Relaxed structures from a DFT study of these cases:
- tetrakis(dimethylamido)hafnium adsorbed on a full inhibitor layer of (dimethylamino)trimethylsilane (bound by SiMe3(NMe2) → SiC3H9* + C2H6N*; 1.3 per nm²) on bare C54-TiSi2(001)
- the reaction Hf(NMe2)4 → C8H23HfN4* + H* (by C-H scission; Hf(NMe2)4 = tetrakis(dimethylamido)hafnium) at a full inhibitor layer of (dimethylamino)trimethylsilane (bound by SiMe3(NMe2) → SiC3H9* + C2H6N*; 1.3 per nm²) on bare C54-TiSi2(001)
- the reaction Si-[C3H9Si]* + Hf(NMe2)4 → Si-Hf(NMe2)3* + [C3H9Si]NMe2* (Hf(NMe2)4 = tetrakis(dimethylamido)hafnium) at a full inhibitor layer of (dimethylamino)trimethylsilane (bound by SiMe3(NMe2) → SiC3H9* + C2H6N*; 1.3 per nm²) on bare C54-TiSi2(001)
- tetrakis(dimethylamido)hafnium adsorbed on a full inhibitor layer of (dimethylamino)trimethylsilane (bound by SiMe3(NMe2) → SiC3H9* + C2H6N*; 1.3 per nm²), less one molecule per cell, on bare C54-TiSi2(001)
- the reaction Hf(NMe2)4 → Hf(NMe2)3* + NMe2* (Hf(NMe2)4 = tetrakis(dimethylamido)hafnium) at a full inhibitor layer of (dimethylamino)trimethylsilane (bound by SiMe3(NMe2) → SiC3H9* + C2H6N*; 1.3 per nm²), less one molecule per cell, on bare C54-TiSi2(001)

They can include metastable forms and reference structures, such as a clean host or a free molecule. Learned potentials proposed many of the starting structures, and made any amorphous part.

A slab (C18H54HfN6Si66Ti32), relaxed in r2SCAN+rVV10 with the first 48 atoms held:
177
Lattice="12.5473 0 0 -1.763 12.492 0 0 0 30" pbc="T T F"
Si 4.962 0.254 6
Ti 2.242 0.781 6
Si 12.07 1.307 6
Si 9.447 1.816 6
Ti 6.727 2.342 6
Si 4.008 2.869 6
Si 1.384 3.377 6
Ti 11.212 3.904 6
Si 8.493 4.43 6
Si 5.869 4.939 6
Ti 3.15 5.465 6
Si 0.43 5.992 6
Si 10.354 6.5 6
Ti 7.634 7.027 6
Si 4.915 7.553 6
Si 2.292 8.062 6
Ti -0.428 8.588 6
Si 9.4 9.115 6
Si 6.776 9.623 6
Ti 4.057 10.15 6
Si 1.338 10.676 6
Si -1.286 11.184 6
Ti 8.542 11.711 6
Si 5.822 12.238 6
Ti 0 0 8.127
Si 9.828 0.527 8.127
Si 7.204 1.035 8.127
Ti 4.485 1.562 8.127
Si 1.765 2.088 8.127
Si 11.689 2.596 8.127
Ti 8.97 3.123 8.127
Si 6.25 3.65 8.127
Si 3.627 4.158 8.127
Ti 0.907 4.684 8.127
Si 10.735 5.211 8.127
Si 8.112 5.719 8.127
Ti 5.392 6.246 8.127
Si 2.673 6.773 8.127
Si 0.049 7.281 8.127
Ti 9.877 7.808 8.127
Si 7.158 8.334 8.127
Si 4.534 8.842 8.127
Ti 1.815 9.369 8.127
Si -0.905 9.896 8.127
Si 9.019 10.404 8.127
Ti 6.299 10.931 8.127
Si 3.58 11.457 8.127
Si 0.956 11.965 8.127
Ti 6.269 0.005 10.235
Ti 2.703 3.122 10.219
Ti -0.88 6.231 10.202
Si 0.954 8.257 10.234
Si 7.194 12.028 10.214
Si 3.541 0.545 10.299
Si 0.918 1.071 10.29
Si 8.016 2.101 10.26
Si 5.424 2.548 10.295
Si -0.021 3.664 10.295
Si 9.916 4.138 10.261
Ti 7.174 4.694 10.329
Si 4.47 5.186 10.273
Si 1.862 5.679 10.314
Si 8.953 6.762 10.256
Si 6.317 7.275 10.284
Si 10.82 8.826 10.29
Si 5.35 9.954 10.261
Si 2.704 10.425 10.265
Si 9.855 11.467 10.293
Ti 10.767 1.57 10.372
Ti 3.631 7.789 10.352
Ti 8.086 9.347 10.403
Ti 0.009 10.964 10.385
Ti 9.418 5.45 12.349
Si 11.164 7.443 12.31
Ti 5.805 8.654 12.307
Si 3.057 9.251 12.332
Si 0.442 9.368 12.253
Si 7.544 10.926 12.26
Si 11.414 0.122 12.413
Ti 8.453 0.787 12.375
Si 3.15 1.895 12.357
Si 7.744 3.297 12.381
Ti 4.994 3.855 12.386
Si 2.329 4.358 12.404
Si -0.463 4.993 12.354
Si 4.902 11.24 12.43
Si 5.735 1.151 12.45
Ti 0.477 2.405 12.45
Si 10.25 2.895 12.547
Si 6.663 6.175 12.472
Si 4.049 6.361 12.525
Ti 1.392 6.986 12.485
Ti 10.246 10.086 12.453
Ti 2.164 11.667 12.497
Si 8.641 7.9 12.601
Si -0.332 12.474 12.626
N 9.114 8.883 14.168
N 0.59 11.921 14.207
H 7.189 9.797 14.309
H 0.585 6.662 14.444
H -0.436 10.064 14.364
H 3.181 1.326 14.719
H 0.723 2.013 14.653
H 10.885 7.829 14.712
Si 10.783 2.735 14.848
Si 3.253 6.805 14.752
C 7.993 9.417 14.951
C -0.024 10.855 15.001
H 0.546 3.738 15.078
C 1.383 7.1 15.088
C 2.847 0.404 15.197
C 0.104 2.748 15.205
H 10.546 5.199 15.155
H 1.164 8.159 15.223
C 9.992 8.255 15.171
H 3.169 4.375 15.344
H 3.752 9.199 15.291
H 10.385 0.325 15.415
H 5.166 2.537 15.388
H 5.198 8.185 15.415
H 9.015 4.362 15.499
C 10.102 4.313 15.623
C 4.123 8.227 15.619
H 7.572 8.636 15.601
H 8.311 10.254 15.582
H -0.837 11.258 15.623
H 6.216 11.867 15.647
H 6.687 1.707 15.702
H 4.764 5.067 15.672
C 3.689 5.259 15.721
H 9.468 7.453 15.708
H 0.714 10.387 15.665
H 8.967 1.317 15.796
C 10.06 1.29 15.814
H 1.93 12.47 15.751
H 2.067 0.653 15.927
H 10.304 9.006 15.906
H 1.192 6.586 16.036
H 4.494 11.713 15.986
C 5.965 2.402 16.137
H 0.249 2.445 16.248
H 5.545 10.308 16.163
H 6.465 3.377 16.256
C 5.493 11.391 16.326
H 10.32 4.358 16.695
H 3.996 8.156 16.704
H 3.423 5.396 16.774
H 10.363 1.348 16.865
N 5.456 1.899 17.389
H 3.552 2.845 17.361
H 7.82 11.636 17.688
N 5.711 11.735 17.717
H 2.081 9.487 17.842
H 0.513 11.393 17.916
C 4.457 2.765 17.981
H 4.84 3.785 18.132
H 7.011 10.134 18.164
C 6.957 11.232 18.237
Hf 5.88 0.227 18.465
H 2.818 0.438 18.595
H 3.689 9.68 18.563
C 2.643 9.987 18.65
N 2.526 11.426 18.575
C 1.148 11.845 18.695
H 4.155 2.388 18.967
H 7.065 11.51 19.287
H 2.252 9.592 19.602
H 0.716 11.559 19.667
H 7.004 2.704 19.821
N 6.335 0.79 20.366
C 6.868 2.09 20.715
H 7.845 2.007 21.215
H 3.944 11.486 21.254
H 6.2 2.634 21.4
C 4.359 12.457 21.536
H 5.297 12.276 22.082
H 5.421 0.434 22.244

A slab (C18H54HfN6Si66Ti32), relaxed in r2SCAN+rVV10 with the first 48 atoms held:
177
Lattice="12.5473 0 0 -1.763 12.492 0 0 0 30" pbc="T T F"
Si 4.962 0.254 6
Ti 2.242 0.781 6
Si 12.07 1.307 6
Si 9.447 1.816 6
Ti 6.727 2.342 6
Si 4.008 2.869 6
Si 1.384 3.377 6
Ti 11.212 3.904 6
Si 8.493 4.43 6
Si 5.869 4.939 6
Ti 3.15 5.465 6
Si 0.43 5.992 6
Si 10.354 6.5 6
Ti 7.634 7.027 6
Si 4.915 7.553 6
Si 2.292 8.062 6
Ti -0.428 8.588 6
Si 9.4 9.115 6
Si 6.776 9.623 6
Ti 4.057 10.15 6
Si 1.338 10.676 6
Si -1.286 11.184 6
Ti 8.542 11.711 6
Si 5.822 12.238 6
Ti 0 0 8.127
Si 9.828 0.527 8.127
Si 7.204 1.035 8.127
Ti 4.485 1.562 8.127
Si 1.765 2.088 8.127
Si 11.689 2.596 8.127
Ti 8.97 3.123 8.127
Si 6.25 3.65 8.127
Si 3.627 4.158 8.127
Ti 0.907 4.684 8.127
Si 10.735 5.211 8.127
Si 8.112 5.719 8.127
Ti 5.392 6.246 8.127
Si 2.673 6.773 8.127
Si 0.049 7.281 8.127
Ti 9.877 7.808 8.127
Si 7.158 8.334 8.127
Si 4.534 8.842 8.127
Ti 1.815 9.369 8.127
Si -0.905 9.896 8.127
Si 9.019 10.404 8.127
Ti 6.299 10.931 8.127
Si 3.58 11.457 8.127
Si 0.956 11.965 8.127
Ti 6.264 0.009 10.239
Ti 2.701 3.121 10.22
Ti -0.879 6.221 10.213
Si 0.952 8.25 10.23
Si 7.187 12.043 10.227
Si 3.547 0.546 10.299
Si 0.924 1.057 10.268
Si 8.017 2.094 10.273
Si 5.427 2.546 10.297
Si -0.021 3.671 10.28
Si 9.904 4.146 10.258
Ti 7.168 4.701 10.31
Si 4.464 5.19 10.284
Si 1.865 5.676 10.318
Si 8.949 6.765 10.256
Si 6.32 7.277 10.291
Si 10.819 8.823 10.288
Si 5.354 9.959 10.267
Si 2.704 10.422 10.266
Si 9.851 11.463 10.282
Ti 10.772 1.569 10.368
Ti 3.63 7.787 10.363
Ti 8.085 9.35 10.399
Ti 0.013 10.958 10.38
Si 0.463 9.366 12.244
Ti 9.404 5.458 12.348
Si 11.161 7.439 12.31
Ti 5.813 8.662 12.314
Si 3.074 9.261 12.336
Si 7.57 10.934 12.258
Si 11.442 0.112 12.398
Ti 8.465 0.806 12.438
Si 3.146 1.895 12.358
Ti 0.49 2.389 12.384
Si 7.732 3.334 12.354
Ti 4.998 3.853 12.394
Si 2.326 4.34 12.424
Si -0.471 4.95 12.383
Ti 10.251 10.084 12.449
Si 4.914 11.255 12.43
Si 5.739 1.171 12.453
Si 10.321 2.959 12.51
Si 6.645 6.148 12.475
Ti 1.373 6.98 12.478
Ti 2.165 11.667 12.492
Si 4.066 6.381 12.558
Si 8.641 7.913 12.608
Si -0.341 12.464 12.611
N 9.138 8.907 14.173
N 0.558 11.91 14.193
H 7.221 9.835 14.349
H -0.442 10.04 14.343
H 0.724 6.578 14.529
H 8.149 1.175 14.706
H 3.14 1.316 14.708
H 10.924 7.862 14.694
Si 10.319 2.533 14.82
Si 3.351 6.766 14.808
C 8.032 9.449 14.977
C -0.057 10.842 14.982
H 9.564 0.144 15.088
C 1.494 7.137 15.107
H 1.258 8.201 15.07
C 2.777 0.405 15.184
C 9.116 1.128 15.247
H 0.25 2.77 15.164
H 8.767 4.451 15.186
C 10.032 8.278 15.163
H 12.285 1.08 15.346
H 4.085 9.127 15.276
H 2.956 4.392 15.433
H 5.083 2.603 15.49
H 10.457 4.92 15.47
C 12.008 2.114 15.563
C 9.718 4.126 15.624
H 4.669 4.788 15.572
H 5.367 7.953 15.619
H 7.619 8.673 15.634
H 8.374 10.282 15.603
H -0.89 11.234 15.584
C 3.659 5.167 15.749
H 9.521 7.467 15.698
C 4.291 8.139 15.695
H 0.673 10.388 15.663
H 1.833 12.47 15.772
H 1.969 0.68 15.874
H 10.343 9.026 15.901
H 6.766 2.626 16.019
H 5.834 1.121 16.096
H 1.295 6.785 16.125
H 8.803 1.199 16.296
C 5.777 2.211 16.252
H 12.017 2.251 16.65
H 6.377 5.61 16.638
H 8.021 6.259 16.624
H 9.554 4.011 16.701
H 3.549 5.319 16.828
H 4.039 8.156 16.761
H 3.293 2.577 17.199
C 7.168 6.014 17.273
N 5.366 2.573 17.594
H 6.805 6.958 17.708
H 3.912 1.057 17.861
C 4.021 2.152 17.905
H 6.657 12.27 18.007
H 10.284 1.366 18.13
N 7.532 5.065 18.297
H 6.834 0.257 18.622
H 9.527 5.73 18.6
C 7.911 0.359 18.793
N 8.307 1.754 18.774
Hf 6.86 3.218 18.798
C 9.737 1.893 18.929
H 3.748 2.478 18.911
H 10.037 2.943 18.89
C 8.591 5.557 19.154
H 8.314 6.503 19.644
H 6.385 12.367 19.754
H 10.091 1.477 19.885
H 8.813 4.837 19.955
N 6.061 3.342 20.662
H 5.935 5.429 20.793
H 6.063 1.248 20.87
C 5.807 2.147 21.44
C 5.729 4.542 21.396
H 4.746 2.067 21.723
H 4.665 4.565 21.675
H 6.307 4.623 22.33
H 6.396 2.127 22.369

A slab (C18H54HfN6Si66Ti32), relaxed in r2SCAN+rVV10 with the first 48 atoms held:
177
Lattice="12.5473 0 0 -1.763 12.492 0 0 0 30" pbc="T T F"
Si 4.962 0.254 6
Ti 2.242 0.781 6
Si 12.07 1.307 6
Si 9.447 1.816 6
Ti 6.727 2.342 6
Si 4.008 2.869 6
Si 1.384 3.377 6
Ti 11.212 3.904 6
Si 8.493 4.43 6
Si 5.869 4.939 6
Ti 3.15 5.465 6
Si 0.43 5.992 6
Si 10.354 6.5 6
Ti 7.634 7.027 6
Si 4.915 7.553 6
Si 2.292 8.062 6
Ti -0.428 8.588 6
Si 9.4 9.115 6
Si 6.776 9.623 6
Ti 4.057 10.15 6
Si 1.338 10.676 6
Si -1.286 11.184 6
Ti 8.542 11.711 6
Si 5.822 12.238 6
Ti 0 0 8.127
Si 9.828 0.527 8.127
Si 7.204 1.035 8.127
Ti 4.485 1.562 8.127
Si 1.765 2.088 8.127
Si 11.689 2.596 8.127
Ti 8.97 3.123 8.127
Si 6.25 3.65 8.127
Si 3.627 4.158 8.127
Ti 0.907 4.684 8.127
Si 10.735 5.211 8.127
Si 8.112 5.719 8.127
Ti 5.392 6.246 8.127
Si 2.673 6.773 8.127
Si 0.049 7.281 8.127
Ti 9.877 7.808 8.127
Si 7.158 8.334 8.127
Si 4.534 8.842 8.127
Ti 1.815 9.369 8.127
Si -0.905 9.896 8.127
Si 9.019 10.404 8.127
Ti 6.299 10.931 8.127
Si 3.58 11.457 8.127
Si 0.956 11.965 8.127
Ti 6.264 0.009 10.239
Ti 2.701 3.123 10.223
Ti -0.875 6.221 10.212
Si 0.953 8.249 10.229
Si 7.189 12.039 10.224
Si 3.545 0.547 10.299
Si 0.923 1.058 10.274
Si 8.016 2.095 10.272
Si 5.425 2.547 10.295
Si -0.022 3.67 10.288
Si 9.904 4.15 10.255
Ti 7.169 4.699 10.307
Si 4.463 5.19 10.284
Si 1.868 5.675 10.32
Si 8.95 6.771 10.253
Si 6.323 7.278 10.288
Si 10.821 8.819 10.286
Si 5.357 9.958 10.267
Si 2.702 10.423 10.264
Si 9.859 11.455 10.278
Ti 10.77 1.57 10.377
Ti 3.632 7.786 10.371
Ti 8.089 9.349 10.395
Ti 0.014 10.958 10.379
Si 0.461 9.368 12.24
Ti 9.393 5.467 12.339
Si 11.157 7.436 12.31
Ti 5.811 8.657 12.313
Si 3.074 9.271 12.335
Si 7.568 10.924 12.254
Si 11.446 0.093 12.389
Ti 8.467 0.798 12.428
Si 3.142 1.894 12.359
Ti 0.478 2.382 12.406
Si 7.729 3.333 12.359
Ti 5.003 3.853 12.391
Si 2.317 4.339 12.429
Si -0.475 4.956 12.387
Ti 10.267 10.078 12.449
Si 4.91 11.25 12.431
Si 5.743 1.171 12.452
Si 10.291 2.985 12.514
Si 6.638 6.138 12.463
Ti 1.353 6.978 12.478
Ti 2.167 11.671 12.492
Si 4.096 6.383 12.571
Si 8.635 7.927 12.617
Si -0.335 12.455 12.618
N 9.168 8.911 14.184
N 0.586 11.91 14.202
H -0.398 10.029 14.347
H 7.3 9.933 14.377
H 3.085 1.349 14.728
H 0.994 6.214 14.68
H 10.882 7.747 14.703
H 1.264 7.997 14.678
H 9.519 0.194 14.83
Si 10.426 2.55 14.81
H 0.408 2.678 14.835
Si 3.502 6.771 14.832
H 8.2 1.412 14.853
C 8.11 9.531 14.995
C 0.01 10.817 14.989
C 1.625 7.034 15.071
C 2.799 0.408 15.199
H 12.388 1.024 15.181
C 9.204 1.162 15.24
C 10.026 8.231 15.173
H 4.075 9.191 15.232
C 12.18 2.081 15.353
H 3.412 4.348 15.42
H 8.894 4.382 15.537
H 10.583 4.929 15.506
H 5.445 8.122 15.572
H 0.767 10.351 15.631
H 8.51 10.363 15.588
H -0.802 11.19 15.631
H 3.668 0.018 15.742
H 5.026 5.019 15.715
H 9.46 7.466 15.722
C 4.36 8.23 15.667
H 7.677 8.797 15.687
C 9.926 4.093 15.764
C 3.953 5.22 15.798
H 2.005 0.616 15.927
H 10.397 8.963 15.9
H 1.397 7.057 16.141
H 9.053 1.015 16.314
H -0.201 2.299 16.416
H 0.586 4.58 16.692
H 4.13 8.258 16.737
H 10.009 3.914 16.842
H 3.713 5.336 16.86
H 2.119 2.718 17.1
H 11.031 0.697 17.54
H 10.508 11.933 17.512
C 0.453 4.661 17.783
H -0.543 5.073 17.962
H 8.231 2.81 18.11
H 1.194 5.393 18.143
C 9.719 12.385 18.135
C 1.929 2.827 18.179
H 8.94 11.622 18.289
N 0.614 3.381 18.436
H 2.031 1.838 18.637
H 2.726 3.47 18.581
H 8.894 1.314 18.795
H 9.298 5.019 18.861
C 8.695 2.368 19.005
N 11.998 0.402 19.389
N 9.913 3.05 19.376
Hf 11.829 2.411 19.644
C 9.677 4.44 19.717
H -0.852 11.392 19.669
H 7.947 2.411 19.811
H 10.605 4.922 20.052
C 10.843 11.858 20.19
H 10.131 11.054 20.424
H 8.948 4.541 20.535
H -1.34 12.273 21.131
H 1.85 3.331 21.152
N -0.139 2.801 21.552
C 1.161 3.252 21.996
H 10.485 2.383 22.291
H 1.107 4.24 22.478
C 11.465 2.711 22.648
H 1.6 2.559 22.729
H 11.328 3.681 23.152
H 11.799 1.993 23.412

A slab (C18H54HfN6Si66Ti32), relaxed in r2SCAN+rVV10 with the first 48 atoms held:
177
Lattice="12.5473 0 0 -1.763 12.492 0 0 0 30" pbc="T T F"
Si 4.962 0.254 6
Ti 2.242 0.781 6
Si 12.07 1.307 6
Si 9.447 1.816 6
Ti 6.727 2.342 6
Si 4.008 2.869 6
Si 1.384 3.377 6
Ti 11.212 3.904 6
Si 8.493 4.43 6
Si 5.869 4.939 6
Ti 3.15 5.465 6
Si 0.43 5.992 6
Si 10.354 6.5 6
Ti 7.634 7.027 6
Si 4.915 7.553 6
Si 2.292 8.062 6
Ti -0.428 8.588 6
Si 9.4 9.115 6
Si 6.776 9.623 6
Ti 4.057 10.15 6
Si 1.338 10.676 6
Si -1.286 11.184 6
Ti 8.542 11.711 6
Si 5.822 12.238 6
Ti 0 0 8.127
Si 9.828 0.527 8.127
Si 7.204 1.035 8.127
Ti 4.485 1.562 8.127
Si 1.765 2.088 8.127
Si 11.689 2.596 8.127
Ti 8.97 3.123 8.127
Si 6.25 3.65 8.127
Si 3.627 4.158 8.127
Ti 0.907 4.684 8.127
Si 10.735 5.211 8.127
Si 8.112 5.719 8.127
Ti 5.392 6.246 8.127
Si 2.673 6.773 8.127
Si 0.049 7.281 8.127
Ti 9.877 7.808 8.127
Si 7.158 8.334 8.127
Si 4.534 8.842 8.127
Ti 1.815 9.369 8.127
Si -0.905 9.896 8.127
Si 9.019 10.404 8.127
Ti 6.299 10.931 8.127
Si 3.58 11.457 8.127
Si 0.956 11.965 8.127
Ti 2.691 3.131 10.224
Ti 7.192 4.69 10.23
Ti -0.864 6.223 10.221
Si 0.955 8.267 10.236
Si 2.705 10.393 10.25
Si 9.887 11.43 10.244
Si 7.053 12.099 10.214
Ti 6.234 0.016 10.289
Si 3.562 0.581 10.297
Si 0.943 1.088 10.276
Si 8.011 2.128 10.325
Si 5.417 2.619 10.25
Si -0.012 3.627 10.275
Si 9.932 4.113 10.278
Si 4.453 5.209 10.276
Si 1.858 5.695 10.297
Si 8.964 6.755 10.258
Si 6.352 7.221 10.287
Ti 3.641 7.787 10.339
Si 10.807 8.811 10.27
Si 5.454 9.877 10.269
Ti 10.776 1.531 10.43
Ti 8.096 9.372 10.416
Ti 0.01 11 10.42
Si 8.135 11.434 12.151
Si 5.661 1.386 12.341
Si -0.473 4.869 12.313
Si 11.112 7.485 12.301
Ti 5.816 8.5 12.311
Si 2.941 9.165 12.334
Si 0.4 9.364 12.262
Si 4.826 10.976 12.299
Si 11.952 0.157 12.414
Si 3.225 1.963 12.38
Si 7.649 3.537 12.397
Ti 4.98 3.91 12.4
Si 2.373 4.436 12.373
Ti 9.471 5.444 12.365
Ti 10.286 10.036 12.426
Ti 2.265 11.66 12.438
Ti 0.566 2.443 12.476
Si 6.792 5.915 12.474
Si 4.031 6.472 12.537
Ti 1.34 6.981 12.465
Ti 8.199 0.829 12.599
Si 10.316 2.863 12.637
Si 8.593 7.924 12.563
Si 1.73 0.088 12.719
H 6.16 11.462 13.08
H 7.164 9.891 14.025
N 9.049 8.921 14.114
N 0.824 11.938 14.255
H 8.491 1.613 14.392
H -0.303 10.15 14.433
H 1.167 3.1 14.478
H 0.606 7.444 14.46
C 7.595 0.934 14.666
H 3.467 1.326 14.737
H 5.413 2.712 14.761
Si 3.21 6.874 14.754
H 10.724 7.806 14.775
C 7.885 9.518 14.764
Si 11.09 2.767 14.906
H 6.253 12.461 14.983
H 11.079 5.256 15.148
C 1.315 6.866 15.089
C 0.231 10.87 15.061
C 3.225 0.371 15.207
C 0.432 2.645 15.175
H 6.926 3.545 15.19
H 0.929 5.85 15.185
C 9.855 8.322 15.185
H 3.456 9.332 15.236
H 0.721 1.608 15.35
H 3.449 4.458 15.372
H 7.384 8.779 15.408
H 8.166 10.379 15.385
C 6.223 2.768 15.515
H 9.479 4.586 15.484
C 10.553 4.428 15.633
C 3.864 8.403 15.642
H 4.954 8.461 15.569
H 1.005 10.32 15.611
H 2.392 12.431 15.598
H 10.659 0.421 15.668
N 6.859 1.484 15.72
C 3.817 5.406 15.774
H 4.91 5.379 15.772
H 9.27 7.594 15.764
H -0.484 11.287 15.785
H 10.202 9.102 15.874
H 2.566 0.568 16.06
C 10.525 1.415 16.104
H 0.631 3.2 16.1
H 1.21 7.366 16.058
H 9.481 1.513 16.405
H 5.756 3.116 16.449
H 6.193 10.308 16.646
H 10.754 4.481 16.709
H 3.609 8.346 16.706
H 3.476 5.495 16.812
H 4.587 11.02 16.75
H 11.141 1.476 17.009
H 8.374 3.615 17.274
C 5.46 10.717 17.353
Hf 6.681 1 17.724
H 2.977 1.878 17.895
H 5.125 9.897 18.004
N 5.99 11.837 18.099
H 1.386 11.86 18.06
H 7.989 11.171 18.181
N 4.73 0.754 18.321
H 4.406 2.838 18.301
C 8.187 3.683 18.346
C 3.877 1.908 18.529
H 7.647 4.624 18.536
H 2.938 11.156 18.538
C 2.286 12.022 18.674
N 7.442 2.534 18.805
H 9.163 3.761 18.848
C 7.18 11.513 18.845
H 7.537 12.393 19.382
H 3.535 1.974 19.574
H 6.996 10.712 19.576
H 1.959 12.028 19.725
C 7.162 2.591 20.226
H 6.571 1.724 20.54
H 6.591 3.493 20.494
H 8.086 2.597 20.822

A slab (C18H54HfN6Si66Ti32), relaxed in r2SCAN+rVV10 with the first 48 atoms held:
177
Lattice="12.5473 0 0 -1.763 12.492 0 0 0 30" pbc="T T F"
Si 4.962 0.254 6
Ti 2.242 0.781 6
Si 12.07 1.307 6
Si 9.447 1.816 6
Ti 6.727 2.342 6
Si 4.008 2.869 6
Si 1.384 3.377 6
Ti 11.212 3.904 6
Si 8.493 4.43 6
Si 5.869 4.939 6
Ti 3.15 5.465 6
Si 0.43 5.992 6
Si 10.354 6.5 6
Ti 7.634 7.027 6
Si 4.915 7.553 6
Si 2.292 8.062 6
Ti -0.428 8.588 6
Si 9.4 9.115 6
Si 6.776 9.623 6
Ti 4.057 10.15 6
Si 1.338 10.676 6
Si -1.286 11.184 6
Ti 8.542 11.711 6
Si 5.822 12.238 6
Ti 0 0 8.127
Si 9.828 0.527 8.127
Si 7.204 1.035 8.127
Ti 4.485 1.562 8.127
Si 1.765 2.088 8.127
Si 11.689 2.596 8.127
Ti 8.97 3.123 8.127
Si 6.25 3.65 8.127
Si 3.627 4.158 8.127
Ti 0.907 4.684 8.127
Si 10.735 5.211 8.127
Si 8.112 5.719 8.127
Ti 5.392 6.246 8.127
Si 2.673 6.773 8.127
Si 0.049 7.281 8.127
Ti 9.877 7.808 8.127
Si 7.158 8.334 8.127
Si 4.534 8.842 8.127
Ti 1.815 9.369 8.127
Si -0.905 9.896 8.127
Si 9.019 10.404 8.127
Ti 6.299 10.931 8.127
Si 3.58 11.457 8.127
Si 0.956 11.965 8.127
Ti 2.702 3.128 10.238
Ti 11.667 6.22 10.209
Si 0.938 8.25 10.226
Si 5.387 9.896 10.221
Si 3.542 0.554 10.286
Si 0.918 1.063 10.279
Si 8.033 2.097 10.262
Si 5.403 2.64 10.261
Si -0.014 3.647 10.289
Si 9.921 4.125 10.254
Ti 7.183 4.698 10.287
Si 4.445 5.233 10.292
Si 1.854 5.693 10.32
Si 8.96 6.746 10.252
Si 6.31 7.267 10.271
Ti 3.614 7.783 10.306
Si 10.821 8.82 10.278
Si 2.703 10.388 10.257
Si 9.844 11.449 10.259
Si 7.182 12.011 10.26
Ti 6.243 0.029 10.353
Ti 10.785 1.55 10.368
Ti 8.099 9.341 10.413
Ti 0.02 10.964 10.387
Si 0.408 9.354 12.242
Si 3.202 1.86 12.343
Si 7.655 3.282 12.345
Si -0.469 4.926 12.341
Ti 9.398 5.411 12.337
Si 11.114 7.453 12.303
Ti 5.863 8.633 12.314
Si 3.05 9.169 12.312
Si 4.961 11.001 12.288
Si 7.684 10.999 12.341
Si 11.589 0.101 12.374
Ti 8.365 0.759 12.426
Ti 4.966 3.918 12.412
Si 2.302 4.38 12.427
Si 6.674 6.126 12.436
Ti 10.2 10.048 12.424
Ti 2.181 11.617 12.432
Si 5.774 1.46 12.513
Ti 0.473 2.384 12.458
Si 10.277 2.873 12.525
Ti 1.358 6.993 12.482
Si 1.529 0.004 12.635
Si 4.071 6.574 12.559
Si 8.627 7.855 12.609
H 7.308 12.037 13.622
N 9.022 8.8 14.196
N 0.646 11.872 14.207
C 6.294 0.933 14.338
H 7.081 9.686 14.292
H 7.344 0.509 14.35
H 0.501 6.651 14.366
H -0.465 10.065 14.369
H 1.001 2.894 14.535
H 5.91 3.854 14.546
H 5.715 0.011 14.558
H 3.355 1.212 14.708
Si 3.156 7.195 14.744
H 10.805 7.782 14.738
Si 10.907 2.689 14.803
H 4.379 2.922 14.823
C 7.865 9.288 14.953
C -0.01 10.833 15.003
C 1.255 7.078 15.068
C 2.982 0.311 15.192
C 0.214 2.456 15.185
C 5.399 3.098 15.192
H 11.023 5.155 15.218
C 9.907 8.192 15.201
H 3.161 9.686 15.164
H 0.431 1.398 15.326
H 9.352 4.568 15.324
N 6.19 1.905 15.399
H 0.871 8.053 15.371
H 10.4 0.333 15.455
H 4.73 8.98 15.54
C 10.394 4.334 15.572
H 3.45 4.883 15.603
H 7.427 8.481 15.561
C 3.651 8.812 15.597
H 8.148 10.109 15.623
H -0.798 11.271 15.634
H 9.401 7.378 15.739
H 0.712 10.331 15.658
H 2.052 12.324 15.721
C 10.101 1.322 15.813
H 9.01 1.38 15.773
H 4.935 5.83 15.828
H 2.246 0.605 15.949
C 3.845 5.862 15.88
H 1.163 6.388 15.912
H 10.207 8.949 15.935
H 0.405 2.966 16.137
H 5.278 3.636 16.144
H 6.089 11.052 16.52
H 7.305 4.779 16.595
H 4.413 11.592 16.616
H 10.467 4.291 16.665
H 3.381 8.744 16.657
H 10.402 1.418 16.862
H 3.554 6.073 16.915
C 5.315 11.408 17.217
Hf 6.393 1.735 17.431
C 7.38 4.778 17.685
H 2.651 2.347 17.765
N 7.489 0.114 17.921
H 8.391 5.126 17.942
H 5.074 10.585 17.906
H 3.989 3.48 18.013
H 6.67 5.525 18.076
N 4.521 1.452 18.228
N 7.118 3.462 18.218
H 7.728 12.003 18.187
H 1.298 12.405 18.22
C 3.564 2.532 18.355
C 3.98 0.216 18.75
H 2.939 11.894 18.656
C 6.873 12.38 18.766
H 8.946 0.818 19.248
H 3.249 2.673 19.401
H 6.657 11.642 19.552
C 7.237 3.421 19.663
H 3.718 0.306 19.816
H 6.98 2.425 20.046
H 8.26 3.646 19.998
H 6.56 4.137 20.152
